Relaxed structures from a DFT study of an adlayer of Al(CH3) on Mo(111)

They can include metastable forms and reference structures, such as a clean host or a free molecule. Learned potentials proposed many of the starting structures, and made any amorphous part.

A slab (Al8C8H24Mo84), relaxed in rev-vdW-DF2 with the first 42 atoms held:
124
Lattice="11.7814 0 0 -5.8907 10.203 0 0 0 30" pbc="T T F"
Mo 9.257 0.486 6
Mo 1.683 1.943 6
Mo 5.891 3.401 6
Mo -1.683 4.859 6
Mo 2.525 6.316 6
Mo 6.732 7.774 6
Mo -0.841 9.231 6
Mo 6.732 0.972 6.909
Mo -0.841 2.429 6.909
Mo 3.366 3.887 6.909
Mo 7.574 5.344 6.909
Mo 0 6.802 6.909
Mo 4.208 8.26 6.909
Mo -3.366 9.717 6.909
Mo 0 0 7.818
Mo 4.208 1.458 7.818
Mo 8.415 2.915 7.818
Mo 0.842 4.373 7.818
Mo 5.049 5.83 7.818
Mo -2.525 7.288 7.818
Mo 1.683 8.745 7.818
Mo 9.257 0.486 8.727
Mo 1.683 1.943 8.727
Mo 5.891 3.401 8.727
Mo -1.683 4.859 8.727
Mo 2.525 6.316 8.727
Mo 6.732 7.774 8.727
Mo -0.841 9.231 8.727
Mo 6.732 0.972 9.636
Mo -0.841 2.429 9.636
Mo 3.366 3.887 9.636
Mo 7.574 5.344 9.636
Mo 0 6.802 9.636
Mo 4.208 8.26 9.636
Mo -3.366 9.717 9.636
Mo 0 0 10.545
Mo 4.208 1.458 10.545
Mo 8.415 2.915 10.545
Mo 0.842 4.373 10.545
Mo 5.049 5.83 10.545
Mo -2.525 7.288 10.545
Mo 1.683 8.745 10.545
Mo 9.251 0.484 11.459
Mo 1.68 1.947 11.459
Mo 5.894 3.403 11.471
Mo -1.681 4.857 11.472
Mo 2.528 6.313 11.472
Mo 6.728 7.773 11.456
Mo -0.84 9.229 11.456
Mo -3.368 9.716 12.347
Mo 6.727 0.967 12.373
Mo -0.84 2.432 12.372
Mo 3.364 3.882 12.386
Mo 7.567 5.347 12.38
Mo 0.008 6.799 12.379
Mo 4.208 8.249 12.375
Mo 4.202 1.463 13.303
Mo 8.407 2.916 13.313
Mo 0.846 4.38 13.322
Mo 5.039 5.821 13.315
Mo -2.515 7.289 13.3
Mo 1.684 8.73 13.309
Mo 5.864 10.195 13.296
Mo 9.256 0.45 14.124
Mo 1.644 1.931 14.11
Mo 6.717 7.786 14.111
Mo -0.816 9.234 14.099
Mo 5.858 3.403 14.183
Mo -1.67 4.888 14.181
Mo 2.522 6.301 14.181
Mo -3.415 9.726 15.045
Mo -0.851 2.438 15.13
Mo 7.573 5.369 15.144
Mo 6.733 0.964 15.174
Mo 3.373 3.897 15.207
Mo 0.016 6.782 15.208
Mo 4.186 8.233 15.163
Mo 4.152 1.382 15.811
Mo 8.415 2.918 15.759
Mo -2.518 7.393 15.813
Mo 1.686 8.75 15.944
Mo 0.818 4.327 15.951
Mo 5.083 5.846 15.954
Mo -5.877 10.181 15.951
Al 9.316 0.604 16.766
Al 1.718 1.997 16.787
Al 6.758 7.7 16.787
Al -0.727 9.222 16.81
Al 5.852 3.241 16.901
Al -1.807 4.963 16.897
Al 2.52 6.291 16.898
Al -3.244 9.692 17.727
C 1.054 3.301 18.243
H 0.665 4.346 18.216
H 5.077 5.743 18.223
C 5.81 6.584 18.246
H 1.897 8.865 18.209
C 0.799 9.071 18.238
H 5.684 10.089 18.217
C 10.496 0.176 18.345
H 0.706 10.046 18.739
H 0.262 2.73 18.752
H 6.671 6.175 18.795
C 5.983 3.186 18.895
H 1.942 3.36 18.892
C -1.961 4.908 18.892
C 2.513 6.26 18.91
H 5.317 7.356 18.858
H 0.393 8.28 18.887
H 4.159 9.532 18.89
H 10.517 1.065 18.995
H 6.022 2.131 19.209
H -2.877 5.441 19.191
H 6.888 3.69 19.266
H -2.024 3.877 19.274
H 3.049 5.378 19.291
H 1.483 6.225 19.298
H 2.999 7.157 19.324
H 5.104 3.649 19.373
H -1.106 5.408 19.375
C -3.408 9.74 19.709
H -4.408 10.067 20.033
H 3.223 0.233 20.134
H -3.221 8.742 20.133

A slab (Al8C8H24Mo84), relaxed in rev-vdW-DF2 with the first 42 atoms held:
124
Lattice="11.7814 0 0 -5.8907 10.203 0 0 0 30" pbc="T T F"
Mo 9.257 0.486 6
Mo 1.683 1.943 6
Mo 5.891 3.401 6
Mo -1.683 4.859 6
Mo 2.525 6.316 6
Mo 6.732 7.774 6
Mo -0.841 9.231 6
Mo 6.732 0.972 6.909
Mo -0.841 2.429 6.909
Mo 3.366 3.887 6.909
Mo 7.574 5.344 6.909
Mo 0 6.802 6.909
Mo 4.208 8.26 6.909
Mo -3.366 9.717 6.909
Mo 0 0 7.818
Mo 4.208 1.458 7.818
Mo 8.415 2.915 7.818
Mo 0.842 4.373 7.818
Mo 5.049 5.83 7.818
Mo -2.525 7.288 7.818
Mo 1.683 8.745 7.818
Mo 9.257 0.486 8.727
Mo 1.683 1.943 8.727
Mo 5.891 3.401 8.727
Mo -1.683 4.859 8.727
Mo 2.525 6.316 8.727
Mo 6.732 7.774 8.727
Mo -0.841 9.231 8.727
Mo 6.732 0.972 9.636
Mo -0.841 2.429 9.636
Mo 3.366 3.887 9.636
Mo 7.574 5.344 9.636
Mo 0 6.802 9.636
Mo 4.208 8.26 9.636
Mo -3.366 9.717 9.636
Mo 0 0 10.545
Mo 4.208 1.458 10.545
Mo 8.415 2.915 10.545
Mo 0.842 4.373 10.545
Mo 5.049 5.83 10.545
Mo -2.525 7.288 10.545
Mo 1.683 8.745 10.545
Mo 9.25 0.488 11.471
Mo 1.682 1.949 11.451
Mo 5.896 3.403 11.472
Mo -1.682 4.853 11.471
Mo 2.524 6.316 11.472
Mo 6.727 7.77 11.451
Mo -0.837 9.226 11.453
Mo -3.369 9.714 12.34
Mo 6.735 0.963 12.378
Mo -0.841 2.433 12.377
Mo 3.362 3.89 12.383
Mo 7.567 5.341 12.376
Mo 0.008 6.799 12.383
Mo 4.203 8.25 12.382
Mo 4.204 1.469 13.293
Mo 8.411 2.914 13.335
Mo 0.843 4.384 13.32
Mo 5.03 5.825 13.315
Mo -2.518 7.275 13.294
Mo 1.687 8.731 13.32
Mo 5.872 10.195 13.293
Mo 1.666 1.955 14.095
Mo 6.717 7.755 14.098
Mo -0.83 9.23 14.097
Mo 9.255 0.458 14.183
Mo 5.854 3.404 14.181
Mo -1.666 4.876 14.184
Mo 2.521 6.312 14.188
Mo -3.372 9.712 15.023
Mo 6.719 0.962 15.146
Mo -0.841 2.425 15.149
Mo 7.56 5.349 15.146
Mo 3.365 3.904 15.21
Mo 0.004 6.789 15.206
Mo 4.184 8.252 15.206
Mo 4.13 1.396 15.807
Mo 8.403 2.918 15.785
Mo -2.557 7.373 15.803
Mo -5.818 10.183 15.804
Mo 0.823 4.337 15.956
Mo 5.081 5.842 15.961
Mo 1.643 8.772 15.959
Al 1.658 2.002 16.795
Al 6.68 7.741 16.794
Al -0.799 9.215 16.794
Al 9.395 0.508 16.888
Al 5.828 3.255 16.89
Al -1.797 4.972 16.889
Al 2.518 6.313 16.898
Al -3.375 9.727 17.724
C 1.055 3.365 18.24
H 0.689 4.418 18.229
H 5.072 5.692 18.221
C 5.802 6.537 18.239
H 1.773 8.825 18.231
C 0.681 9.052 18.24
H 0.263 2.804 18.759
H 6.68 6.128 18.761
H 0.603 10.018 18.76
C 9.406 0.738 18.876
C 5.99 3.135 18.881
H 1.958 3.399 18.869
C -1.985 4.902 18.88
C 2.519 6.318 18.909
H 5.317 7.299 18.868
H 0.247 8.258 18.867
H 10.336 1.25 19.169
H 8.553 1.337 19.232
H 5.979 2.074 19.176
H 6.925 3.587 19.249
H -2.898 5.445 19.17
H -2.063 3.87 19.254
H 3.053 5.44 19.304
H 1.491 6.295 19.301
H 3.012 7.22 19.302
H 5.144 3.634 19.381
H -1.13 5.388 19.377
H 3.491 9.965 19.387
C -3.372 9.72 19.711
H 3.247 0.244 20.102
H -3.105 8.724 20.098
H -4.366 9.985 20.103

A slab (Al10C10H30Mo84), relaxed in rev-vdW-DF2 with the first 42 atoms held:
134
Lattice="11.7814 0 0 -5.8907 10.203 0 0 0 30" pbc="T T F"
Mo 9.257 0.486 6
Mo 1.683 1.943 6
Mo 5.891 3.401 6
Mo -1.683 4.859 6
Mo 2.525 6.316 6
Mo 6.732 7.774 6
Mo -0.841 9.231 6
Mo 6.732 0.972 6.909
Mo -0.841 2.429 6.909
Mo 3.366 3.887 6.909
Mo 7.574 5.344 6.909
Mo 0 6.802 6.909
Mo 4.208 8.26 6.909
Mo -3.366 9.717 6.909
Mo 0 0 7.818
Mo 4.208 1.458 7.818
Mo 8.415 2.915 7.818
Mo 0.842 4.373 7.818
Mo 5.049 5.83 7.818
Mo -2.525 7.288 7.818
Mo 1.683 8.745 7.818
Mo 9.257 0.486 8.727
Mo 1.683 1.943 8.727
Mo 5.891 3.401 8.727
Mo -1.683 4.859 8.727
Mo 2.525 6.316 8.727
Mo 6.732 7.774 8.727
Mo -0.841 9.231 8.727
Mo 6.732 0.972 9.636
Mo -0.841 2.429 9.636
Mo 3.366 3.887 9.636
Mo 7.574 5.344 9.636
Mo 0 6.802 9.636
Mo 4.208 8.26 9.636
Mo -3.366 9.717 9.636
Mo 0 0 10.545
Mo 4.208 1.458 10.545
Mo 8.415 2.915 10.545
Mo 0.842 4.373 10.545
Mo 5.049 5.83 10.545
Mo -2.525 7.288 10.545
Mo 1.683 8.745 10.545
Mo 9.257 0.487 11.458
Mo 1.686 1.943 11.459
Mo 5.891 3.402 11.477
Mo -1.679 4.858 11.465
Mo 2.524 6.321 11.463
Mo 6.733 7.772 11.459
Mo -0.845 9.229 11.465
Mo 6.728 0.967 12.383
Mo -0.844 2.425 12.367
Mo 3.366 3.889 12.382
Mo 7.578 5.34 12.383
Mo 0 6.799 12.386
Mo 4.211 8.257 12.367
Mo -3.369 9.717 12.368
Mo 4.203 1.463 13.309
Mo 8.409 2.908 13.309
Mo 0.845 4.375 13.302
Mo 5.054 5.827 13.31
Mo -2.525 7.278 13.305
Mo 1.675 8.747 13.305
Mo 5.889 10.2 13.314
Mo 9.255 0.468 14.096
Mo 1.662 1.948 14.096
Mo -1.681 4.855 14.131
Mo 2.519 6.319 14.127
Mo 6.743 7.785 14.098
Mo -0.849 9.225 14.131
Mo 5.885 3.4 14.174
Mo -0.843 2.446 15.131
Mo -0.002 6.799 15.135
Mo 4.195 8.249 15.122
Mo -3.349 9.711 15.124
Mo 6.687 0.973 15.152
Mo 3.383 3.921 15.154
Mo 7.591 5.307 15.152
Mo 4.195 1.401 15.922
Mo 8.459 2.938 15.918
Mo 0.821 4.343 15.943
Mo 4.993 5.864 15.921
Mo -2.553 7.317 15.939
Mo 1.714 8.745 15.937
Mo 11.771 0 15.994
Al 9.211 0.559 16.725
Al 1.758 1.93 16.722
Al 6.669 7.709 16.726
Al -1.737 4.914 16.793
Al 2.486 6.247 16.792
Al -0.776 9.238 16.793
Al 5.884 3.405 16.875
Al 4.18 8.507 17.744
Al -3.592 9.583 17.744
Al -0.63 2.26 17.752
H 8.115 2.822 18.142
H 4.256 1.746 18.161
C 8.417 1.748 18.216
C 3.183 2.052 18.209
H 5.266 5.631 18.166
C 6.064 6.411 18.213
H 0.829 4.536 18.275
H -2.386 7.178 18.279
H 1.51 8.677 18.282
C 1.581 5.357 18.361
C -2.048 6.118 18.377
C 0.422 8.911 18.378
H 7.51 1.188 18.472
H 3.171 3.121 18.452
H 6.998 5.891 18.455
C 5.883 3.396 18.911
H -1.098 6.163 18.93
H 1.072 6.163 18.909
H -0.013 8.065 18.932
H 2.387 4.943 18.989
H -2.812 5.629 19.003
H 0.375 9.818 19.003
H 2.808 1.504 19.088
H 9.076 1.737 19.098
H 5.775 7.011 19.09
H 5.885 2.371 19.309
H 4.996 3.905 19.315
H 6.769 3.908 19.315
C -0.496 2.542 19.713
C 3.93 8.482 19.713
C -3.42 9.372 19.71
H 0.536 2.816 19.981
H -3.669 8.337 19.996
H 3.162 9.219 19.999
H -1.159 3.34 20.083
H 3.608 7.5 20.096
H -2.404 9.583 20.081
H 4.865 8.76 20.227
H -4.123 10.039 20.235
H -0.744 1.613 20.253

A slab (Al10C10H30Mo84), relaxed in rev-vdW-DF2 with the first 42 atoms held:
134
Lattice="11.7814 0 0 -5.8907 10.203 0 0 0 30" pbc="T T F"
Mo 9.257 0.486 6
Mo 1.683 1.943 6
Mo 5.891 3.401 6
Mo -1.683 4.859 6
Mo 2.525 6.316 6
Mo 6.732 7.774 6
Mo -0.841 9.231 6
Mo 6.732 0.972 6.909
Mo -0.841 2.429 6.909
Mo 3.366 3.887 6.909
Mo 7.574 5.344 6.909
Mo 0 6.802 6.909
Mo 4.208 8.26 6.909
Mo -3.366 9.717 6.909
Mo 0 0 7.818
Mo 4.208 1.458 7.818
Mo 8.415 2.915 7.818
Mo 0.842 4.373 7.818
Mo 5.049 5.83 7.818
Mo -2.525 7.288 7.818
Mo 1.683 8.745 7.818
Mo 9.257 0.486 8.727
Mo 1.683 1.943 8.727
Mo 5.891 3.401 8.727
Mo -1.683 4.859 8.727
Mo 2.525 6.316 8.727
Mo 6.732 7.774 8.727
Mo -0.841 9.231 8.727
Mo 6.732 0.972 9.636
Mo -0.841 2.429 9.636
Mo 3.366 3.887 9.636
Mo 7.574 5.344 9.636
Mo 0 6.802 9.636
Mo 4.208 8.26 9.636
Mo -3.366 9.717 9.636
Mo 0 0 10.545
Mo 4.208 1.458 10.545
Mo 8.415 2.915 10.545
Mo 0.842 4.373 10.545
Mo 5.049 5.83 10.545
Mo -2.525 7.288 10.545
Mo 1.683 8.745 10.545
Mo 9.259 0.484 11.466
Mo 1.689 1.94 11.466
Mo 5.891 3.402 11.473
Mo -1.681 4.859 11.459
Mo 2.521 6.32 11.462
Mo 6.731 7.777 11.461
Mo -0.846 9.228 11.465
Mo 6.72 0.963 12.377
Mo -0.835 2.426 12.377
Mo 3.36 3.885 12.381
Mo 7.574 5.345 12.376
Mo 0 6.801 12.38
Mo 4.21 8.26 12.365
Mo -3.375 9.719 12.372
Mo -0.004 0.006 13.332
Mo 4.204 1.461 13.315
Mo 8.422 2.905 13.298
Mo 0.836 4.361 13.308
Mo 5.044 5.83 13.3
Mo -2.525 7.285 13.301
Mo 1.671 8.751 13.311
Mo 9.264 0.466 14.108
Mo 1.656 1.95 14.121
Mo -1.667 4.869 14.119
Mo 2.525 6.329 14.116
Mo 6.741 7.778 14.104
Mo -0.847 9.226 14.138
Mo 5.855 3.406 14.172
Mo 3.377 3.923 15.149
Mo 7.575 5.335 15.119
Mo -0.003 6.792 15.127
Mo 4.195 8.245 15.12
Mo -3.344 9.713 15.127
Mo 6.695 0.976 15.189
Mo -0.816 2.434 15.281
Mo 8.428 2.942 15.738
Mo 4.16 1.414 15.934
Mo 0.836 4.404 15.935
Mo 4.988 5.837 15.926
Mo -2.562 7.305 15.941
Mo 1.71 8.74 15.954
Mo 5.864 10.172 16.015
Al 6.648 7.673 16.74
Al 9.087 0.563 16.804
Al 1.663 1.902 16.756
Al -1.777 4.847 16.778
Al 2.494 6.256 16.782
Al -0.811 9.241 16.793
Al 6.004 3.312 16.88
Al 4.088 8.424 17.735
Al -3.616 9.533 17.752
Al -0.916 1.988 17.957
H 4.186 1.836 18.093
C 3.114 2.154 18.194
H 0.708 4.529 18.243
H 5.239 5.536 18.191
C 6.084 6.266 18.166
C 1.485 5.325 18.288
H -2.391 7.099 18.254
H 1.43 8.634 18.287
H 3.142 3.227 18.414
H 7.007 5.709 18.355
C -2.058 6.036 18.374
C 0.352 8.906 18.396
H 7.961 0.859 18.758
H 0.999 6.166 18.806
C 8.982 1.259 18.882
C 6.098 3.193 18.891
H 2.276 4.918 18.938
H -1.113 6.089 18.933
H -2.83 5.569 19.007
H 5.886 6.903 19.043
H -0.106 8.078 18.958
H 0.335 9.82 19.011
H 2.794 1.615 19.098
H 6.098 2.136 19.203
H 8.81 2.29 19.231
H 7.032 3.646 19.257
H 5.261 3.694 19.4
H 9.445 0.681 19.695
C -0.205 2.551 19.725
H 0.842 2.882 19.73
C 3.909 8.196 19.704
C -3.354 9.414 19.716
H 3.849 7.133 19.986
H -3.533 8.378 20.047
H -2.337 9.692 20.036
H 2.991 8.683 20.066
H -0.812 3.365 20.157
H 4.762 8.64 20.243
H -4.07 10.061 20.248
H -0.285 1.689 20.409

A slab (Al10C10H30Mo84), relaxed in rev-vdW-DF2 with the first 42 atoms held:
134
Lattice="11.7814 0 0 -5.8907 10.203 0 0 0 30" pbc="T T F"
Mo 9.257 0.486 6
Mo 1.683 1.943 6
Mo 5.891 3.401 6
Mo -1.683 4.859 6
Mo 2.525 6.316 6
Mo 6.732 7.774 6
Mo -0.841 9.231 6
Mo 6.732 0.972 6.909
Mo -0.841 2.429 6.909
Mo 3.366 3.887 6.909
Mo 7.574 5.344 6.909
Mo 0 6.802 6.909
Mo 4.208 8.26 6.909
Mo -3.366 9.717 6.909
Mo 0 0 7.818
Mo 4.208 1.458 7.818
Mo 8.415 2.915 7.818
Mo 0.842 4.373 7.818
Mo 5.049 5.83 7.818
Mo -2.525 7.288 7.818
Mo 1.683 8.745 7.818
Mo 9.257 0.486 8.727
Mo 1.683 1.943 8.727
Mo 5.891 3.401 8.727
Mo -1.683 4.859 8.727
Mo 2.525 6.316 8.727
Mo 6.732 7.774 8.727
Mo -0.841 9.231 8.727
Mo 6.732 0.972 9.636
Mo -0.841 2.429 9.636
Mo 3.366 3.887 9.636
Mo 7.574 5.344 9.636
Mo 0 6.802 9.636
Mo 4.208 8.26 9.636
Mo -3.366 9.717 9.636
Mo 0 0 10.545
Mo 4.208 1.458 10.545
Mo 8.415 2.915 10.545
Mo 0.842 4.373 10.545
Mo 5.049 5.83 10.545
Mo -2.525 7.288 10.545
Mo 1.683 8.745 10.545
Mo 9.257 0.487 11.458
Mo 1.686 1.943 11.459
Mo 5.891 3.402 11.477
Mo -1.679 4.858 11.464
Mo 2.524 6.321 11.463
Mo 6.733 7.772 11.459
Mo -0.845 9.229 11.465
Mo 6.728 0.967 12.383
Mo -0.844 2.425 12.367
Mo 3.366 3.889 12.382
Mo 7.577 5.34 12.382
Mo 0 6.799 12.386
Mo 4.211 8.257 12.367
Mo -3.369 9.717 12.368
Mo 4.203 1.463 13.309
Mo 8.409 2.908 13.309
Mo 0.845 4.375 13.302
Mo 5.054 5.827 13.309
Mo -2.525 7.278 13.305
Mo 1.675 8.747 13.305
Mo 5.889 10.2 13.314
Mo 9.255 0.468 14.097
Mo 1.661 1.948 14.096
Mo -1.681 4.855 14.13
Mo 2.519 6.319 14.127
Mo 6.743 7.785 14.098
Mo -0.849 9.225 14.131
Mo 5.885 3.4 14.174
Mo -0.844 2.446 15.13
Mo -0.002 6.799 15.134
Mo 4.195 8.249 15.123
Mo -3.35 9.711 15.125
Mo 6.687 0.973 15.152
Mo 3.383 3.921 15.154
Mo 7.591 5.308 15.152
Mo 4.196 1.401 15.922
Mo 8.459 2.938 15.918
Mo 0.821 4.343 15.943
Mo 4.993 5.863 15.92
Mo -2.553 7.317 15.938
Mo 1.714 8.745 15.937
Mo 11.771 0.001 15.995
Al 9.211 0.559 16.726
Al 1.758 1.931 16.722
Al 6.667 7.71 16.726
Al -1.737 4.914 16.791
Al 2.487 6.248 16.792
Al -0.776 9.239 16.793
Al 5.884 3.405 16.875
Al 4.179 8.507 17.745
Al -3.596 9.585 17.745
Al -0.631 2.262 17.753
H 8.116 2.823 18.14
H 4.255 1.747 18.16
C 8.415 1.748 18.214
C 3.182 2.053 18.21
H 5.265 5.633 18.165
C 6.064 6.411 18.212
H 0.831 4.538 18.272
H -2.393 7.179 18.277
H 1.511 8.674 18.279
C 1.583 5.359 18.361
C -2.051 6.121 18.373
C 0.423 8.909 18.377
H 7.506 1.19 18.469
H 3.171 3.122 18.454
H 6.997 5.89 18.454
C 5.883 3.397 18.911
H -1.101 6.169 18.927
H 1.072 6.164 18.91
H -0.012 8.063 18.93
H 2.387 4.943 18.99
H -2.813 5.628 19
H 0.378 9.815 19.003
H 2.809 1.504 19.088
H 9.072 1.736 19.098
H 5.777 7.011 19.089
H 5.886 2.372 19.31
H 4.996 3.906 19.316
H 6.77 3.91 19.314
C -0.504 2.554 19.712
C 3.928 8.48 19.714
C -3.421 9.371 19.711
H 0.526 2.835 19.983
H -3.671 8.336 19.995
H 3.157 9.213 20
H -1.172 3.351 20.076
H 3.609 7.497 20.096
H -2.405 9.581 20.081
H 4.862 8.761 20.227
H -4.123 10.038 20.238
H -0.749 1.627 20.256

A slab (Al10C10H30Mo84), relaxed in rev-vdW-DF2 with the first 42 atoms held:
134
Lattice="11.7814 0 0 -5.8907 10.203 0 0 0 30" pbc="T T F"
Mo 9.257 0.486 6
Mo 1.683 1.943 6
Mo 5.891 3.401 6
Mo -1.683 4.859 6
Mo 2.525 6.316 6
Mo 6.732 7.774 6
Mo -0.841 9.231 6
Mo 6.732 0.972 6.909
Mo -0.841 2.429 6.909
Mo 3.366 3.887 6.909
Mo 7.574 5.344 6.909
Mo 0 6.802 6.909
Mo 4.208 8.26 6.909
Mo -3.366 9.717 6.909
Mo 0 0 7.818
Mo 4.208 1.458 7.818
Mo 8.415 2.915 7.818
Mo 0.842 4.373 7.818
Mo 5.049 5.83 7.818
Mo -2.525 7.288 7.818
Mo 1.683 8.745 7.818
Mo 9.257 0.486 8.727
Mo 1.683 1.943 8.727
Mo 5.891 3.401 8.727
Mo -1.683 4.859 8.727
Mo 2.525 6.316 8.727
Mo 6.732 7.774 8.727
Mo -0.841 9.231 8.727
Mo 6.732 0.972 9.636
Mo -0.841 2.429 9.636
Mo 3.366 3.887 9.636
Mo 7.574 5.344 9.636
Mo 0 6.802 9.636
Mo 4.208 8.26 9.636
Mo -3.366 9.717 9.636
Mo 0 0 10.545
Mo 4.208 1.458 10.545
Mo 8.415 2.915 10.545
Mo 0.842 4.373 10.545
Mo 5.049 5.83 10.545
Mo -2.525 7.288 10.545
Mo 1.683 8.745 10.545
Mo 9.255 0.487 11.461
Mo 1.685 1.947 11.46
Mo 5.894 3.399 11.477
Mo -1.679 4.857 11.474
Mo 2.524 6.318 11.463
Mo 6.728 7.772 11.454
Mo -0.843 9.23 11.459
Mo 6.731 0.969 12.379
Mo -0.843 2.427 12.371
Mo 3.364 3.886 12.385
Mo 7.573 5.334 12.38
Mo 0.004 6.799 12.38
Mo 4.208 8.255 12.363
Mo -3.369 9.718 12.359
Mo 11.768 0.007 13.31
Mo 4.208 1.465 13.306
Mo 8.417 2.905 13.322
Mo 0.841 4.372 13.317
Mo 5.051 5.819 13.307
Mo -2.528 7.282 13.294
Mo 1.675 8.742 13.307
Mo 9.261 0.471 14.099
Mo 1.661 1.942 14.103
Mo 2.515 6.319 14.128
Mo 6.714 7.783 14.085
Mo -0.829 9.239 14.119
Mo 5.887 3.396 14.177
Mo -1.676 4.858 14.165
Mo -0.018 6.792 15.148
Mo 4.19 8.238 15.126
Mo -3.366 9.727 15.096
Mo 6.697 0.967 15.168
Mo -0.84 2.469 15.184
Mo 3.382 3.913 15.158
Mo 7.6 5.31 15.152
Mo -2.558 7.361 15.797
Mo 4.203 1.373 15.931
Mo 8.465 2.94 15.932
Mo 4.997 5.852 15.926
Mo 0.833 4.35 15.954
Mo 1.716 8.75 15.955
Mo 5.876 10.177 16.002
Al 9.186 0.539 16.724
Al 1.758 1.879 16.717
Al 6.701 7.676 16.729
Al 2.498 6.245 16.787
Al -0.759 9.18 16.798
Al 5.87 3.379 16.867
Al -1.743 4.959 16.912
Al -3.451 9.465 17.726
Al -0.647 2 17.824
Al 4.251 8.523 17.753
H 4.249 1.755 18.133
H 8.032 2.798 18.065
H 5.305 5.568 18.14
C 8.574 1.834 18.25
C 3.171 2.05 18.195
C 6.062 6.388 18.217
H 0.877 4.436 18.27
C 1.565 5.313 18.329
H 1.566 8.563 18.298
H 3.155 3.117 18.448
C 0.493 8.859 18.356
H 7.016 5.909 18.474
H 7.798 1.153 18.633
C -1.98 5.444 18.85
C 5.908 3.349 18.902
H 1.002 6.09 18.865
H -2.356 6.478 18.924
H -0.005 8.036 18.895
H 2.398 4.963 18.962
H 0.469 9.771 18.974
H 2.814 1.484 19.069
H 9.211 2.085 19.112
H 5.725 6.959 19.095
H 5.945 2.314 19.277
H 5.009 3.822 19.324
H 6.78 3.884 19.308
H -2.722 4.785 19.331
H -1.043 5.386 19.424
C -0.283 2.324 19.746
C 3.953 8.502 19.716
C -3.343 9.334 19.703
H 0.785 2.534 19.917
H -3.537 8.291 20.004
H 3.22 9.277 19.992
H 3.572 7.538 20.09
H -2.354 9.615 20.098
H -0.856 3.158 20.177
H 4.891 8.729 20.25
H -4.102 9.968 20.189
H -0.533 1.409 20.311

A slab (Al12C12H36Mo84), relaxed in rev-vdW-DF2 with the first 42 atoms held:
144
Lattice="11.7814 0 0 -5.8907 10.203 0 0 0 30" pbc="T T F"
Mo 9.257 0.486 6
Mo 1.683 1.943 6
Mo 5.891 3.401 6
Mo -1.683 4.859 6
Mo 2.525 6.316 6
Mo 6.732 7.774 6
Mo -0.841 9.231 6
Mo 6.732 0.972 6.909
Mo -0.841 2.429 6.909
Mo 3.366 3.887 6.909
Mo 7.574 5.344 6.909
Mo 0 6.802 6.909
Mo 4.208 8.26 6.909
Mo -3.366 9.717 6.909
Mo 0 0 7.818
Mo 4.208 1.458 7.818
Mo 8.415 2.915 7.818
Mo 0.842 4.373 7.818
Mo 5.049 5.83 7.818
Mo -2.525 7.288 7.818
Mo 1.683 8.745 7.818
Mo 9.257 0.486 8.727
Mo 1.683 1.943 8.727
Mo 5.891 3.401 8.727
Mo -1.683 4.859 8.727
Mo 2.525 6.316 8.727
Mo 6.732 7.774 8.727
Mo -0.841 9.231 8.727
Mo 6.732 0.972 9.636
Mo -0.841 2.429 9.636
Mo 3.366 3.887 9.636
Mo 7.574 5.344 9.636
Mo 0 6.802 9.636
Mo 4.208 8.26 9.636
Mo -3.366 9.717 9.636
Mo 0 0 10.545
Mo 4.208 1.458 10.545
Mo 8.415 2.915 10.545
Mo 0.842 4.373 10.545
Mo 5.049 5.83 10.545
Mo -2.525 7.288 10.545
Mo 1.683 8.745 10.545
Mo 9.248 0.485 11.46
Mo 1.68 1.943 11.468
Mo 5.896 3.405 11.469
Mo -1.68 4.858 11.461
Mo 2.526 6.308 11.472
Mo 6.737 7.766 11.457
Mo -0.838 9.234 11.464
Mo 6.731 0.973 12.383
Mo -0.857 2.427 12.39
Mo 3.364 3.887 12.378
Mo 7.572 5.355 12.374
Mo 0.001 6.79 12.367
Mo 4.206 8.255 12.353
Mo -3.351 9.722 12.378
Mo 4.208 1.476 13.294
Mo 8.408 2.919 13.303
Mo 0.844 4.363 13.318
Mo 5.054 5.821 13.329
Mo -2.516 7.294 13.312
Mo 1.679 8.724 13.287
Mo 5.877 10.198 13.257
Mo 9.222 0.458 14.14
Mo 1.665 1.938 14.127
Mo -1.718 4.86 14.117
Mo 6.764 7.817 14.089
Mo -0.802 9.216 14.119
Mo 5.881 3.418 14.152
Mo 2.514 6.3 14.168
Mo 6.747 0.977 15.128
Mo -0.855 2.414 15.13
Mo 0.009 6.771 15.131
Mo 4.191 8.228 15.062
Mo -3.359 9.763 15.122
Mo 3.355 3.892 15.235
Mo 7.572 5.365 15.162
Mo 11.694 0.015 15.93
Mo 4.194 1.46 15.884
Mo 8.316 2.95 15.92
Mo 0.8 4.384 15.928
Mo 5.107 5.944 15.861
Mo -2.457 7.333 16.015
Mo 1.73 8.704 16.04
Al -1.698 4.908 16.74
Al 6.872 7.948 16.738
Al -0.761 9.371 16.741
Al 9.209 0.591 16.81
Al 1.691 1.861 16.813
Al 5.691 3.493 16.918
Al 2.588 6.202 16.977
Al 7.543 5.41 17.748
Al -0.029 7.03 17.727
Al 4.343 8.356 17.698
H 0.584 3.763 17.961
H 4.019 1.433 18.078
H 8.544 3.061 18.12
C -0.492 4.038 18.138
C 4.676 0.538 18.182
C 8.574 1.943 18.229
C -3.488 8.131 18.289
Al 0.061 0.633 18.407
H -0.978 3.08 18.368
H -3.392 9.22 18.361
Al 1.636 9.241 18.471
H -2.565 7.657 18.647
H 5.588 0.902 18.672
H 7.607 1.683 18.678
H 2.625 2.71 18.808
C 5.488 3.511 18.948
C 2.556 5.609 18.933
H -1.768 10.117 18.904
H 9.349 1.807 19.002
C 1.822 1.977 18.989
H -4.255 7.82 19.025
H -0.456 4.638 19.059
H 3.478 5.033 19.083
H 4.506 3.075 19.182
H 1.718 4.957 19.208
H 5.477 4.527 19.364
H 6.243 2.939 19.506
H 2.289 1.155 19.557
H 2.566 6.447 19.641
H 4.86 6.759 19.647
C 4.73 7.85 19.609
H 1.133 2.505 19.661
C 7.898 5.324 19.702
C -0.348 7.055 19.706
H 8.016 4.281 20.03
H -2.967 5.869 19.964
H -1.089 6.291 19.986
H -0.762 8.024 20.028
H 5.664 8.315 19.958
C 11.223 0.719 20.294
H 7.075 5.761 20.289
H 0.553 6.864 20.303
H 3.95 8.118 20.335
C 1.536 9.672 20.396
H 10.301 0.159 20.489
H -0.722 1.768 20.593
H 8.113 0.285 20.664
H 0.518 9.986 20.675
H 0.221 0.318 20.963
H 1.789 8.798 21.016
